Relaxed crystal structures

MnMo2O4 (I41/amd), relaxed in r2SCAN+U:
{"group": "I4_1/amd", "origin": 2, "cell": {"a": 6.254, "c": 8.998}, "sites": [["Mn", "4a", 0, 0.75, 0.125], ["Mo", "8d", 0, 0, 0.5], ["O", "16h", 0, 0.0156, 0.2621]]}

MnW2O4 (I41/amd), relaxed in r2SCAN+U:
{"group": "I4_1/amd", "origin": 2, "cell": {"a": 6.491, "c": 8.288}, "sites": [["Mn", "4a", 0, 0.75, 0.125], ["W", "8d", 0, 0, 0.5], ["O", "16h", 0, 0.0334, 0.2409]]}

BeMn2O4 (I41/amd), relaxed in r2SCAN+U:
{"group": "I4_1/amd", "origin": 2, "cell": {"a": 5.468, "c": 8.747}, "sites": [["Be", "4a", 0, 0.75, 0.125], ["Mn", "8d", 0, 0, 0.5], ["O", "16h", 0, 0.0049, 0.2381]]}

NiMn2O4 (Fdd2), relaxed in r2SCAN+U:
{"group": "Fdd2", "cell": {"a": 8.301, "b": 9.4, "c": 7.72}, "sites": [["Ni", "8a", 0, 0, 0], ["Mn", "16b", 0.1169, 0.127, 0.6082], ["O", "16b", 0.0999, 0.115, 0.3592], ["O", "16b", 0.1152, 0.3798, 0.1059]]}
